Relaxed structures: Pm-3m BaSnO3(110) on F-43m CdS(110)

1 cell of BaSnO3(110) on 1 of CdS(110), with [001] along [1-10]; the film is strained by +0.5% and +0.5% in the plane and −0.2% along its normal. The learned potential PET-MAD placed the film on the substrate, for up to three pairs of terminations. DFT then relaxed up to 6 Å on each side of the interface, with the rest of the substrate held and the rest of the film rigid, and the same atoms of each slab alone.

The interface (7 Ba, 11 Cd, 21 O, 11 S and 7 Sn atoms), relaxed in r2SCAN+rVV10:
57
Lattice="4.1451 0 0 0 5.862 0 0 0 56" pbc="T T F"
S 2.08 1.59 7.12
Cd 0.007 0.443 7.768
Cd 2.078 2.965 9.217
S 0.005 4.418 9.386
S 2.076 1.511 11.357
Cd 0.003 0.048 11.451
Cd 2.072 2.931 13.461
S 0 4.396 13.461
Cd 0 0 15.534
S 2.072 1.466 15.534
Cd 2.072 2.931 17.607
S 0 4.396 17.607
Cd 0 0 19.679
S 2.072 1.466 19.679
Cd 2.072 2.931 21.752
S 0 4.396 21.752
Cd 4.128 0.05 23.773
S 2.055 1.488 23.845
S 4.107 4.352 25.776
Cd 2.032 2.957 25.951
Cd 0.032 5.741 27.821
S 2.089 1.493 28
O 1.961 4.469 28.982
Ba 4.08 3.064 30.124
Sn 2.018 0.055 30.321
O 4.086 0.176 30.256
O 2.008 1.646 31.596
O 2.022 4.568 31.842
Ba 4.089 0.087 33.194
Sn 2.015 3.016 33.158
O 4.087 2.991 33.156
O 2.015 1.547 34.619
O 2.015 4.478 34.619
Sn 2.015 0.082 36.074
O 4.087 0.082 36.074
Ba 4.087 3.013 36.074
O 2.015 1.547 37.529
O 2.015 4.478 37.529
Ba 4.087 0.082 38.984
Sn 2.015 3.013 38.984
O 4.087 3.013 38.984
O 2.015 1.547 40.439
O 2.015 4.478 40.439
Sn 2.015 0.082 41.894
O 4.087 0.082 41.894
Ba 4.087 3.013 41.894
O 2.015 1.547 43.349
O 2.015 4.478 43.349
Ba 4.086 0.109 44.766
Sn 2.014 3.02 44.814
O 4.087 2.994 44.819
O 2.016 4.624 46.067
O 2.014 1.706 46.453
Sn 2.015 0.023 47.636
O 4.087 0.363 47.721
Ba 4.086 3.165 47.875
O 2.013 4.384 48.881

The strained slab of Pm-3m BaSnO3(110) alone (7 Ba, 21 O and 7 Sn atoms), relaxed in r2SCAN+rVV10:
35
Lattice="4.1451 0 0 0 5.862 0 0 0 33.6" pbc="T T F"
O 1.992 4.38 6.906
Ba 4.065 3.14 7.899
O 4.065 0.33 8.083
Sn 1.992 0.004 8.152
O 1.992 1.677 9.345
O 1.993 4.599 9.717
Ba 4.065 0.093 11.012
Sn 1.993 3 10.967
O 4.065 2.981 10.974
O 1.993 1.532 12.435
O 1.993 4.463 12.435
Sn 1.993 0.067 13.89
O 4.065 0.067 13.89
Ba 4.065 2.998 13.89
O 1.993 1.532 15.345
O 1.993 4.463 15.345
Ba 4.065 0.067 16.8
Sn 1.993 2.998 16.8
O 4.065 2.998 16.8
O 1.993 1.532 18.255
O 1.993 4.463 18.255
Sn 1.993 0.067 19.71
O 4.065 0.067 19.71
Ba 4.065 2.998 19.71
O 1.993 1.532 21.165
O 1.993 4.463 21.165
Ba 4.064 0.094 22.582
Sn 1.993 3.005 22.63
O 4.065 2.979 22.635
O 1.994 4.609 23.883
O 1.992 1.691 24.269
Sn 1.993 0.008 25.452
O 4.065 0.348 25.537
Ba 4.064 3.15 25.691
O 1.991 4.369 26.697
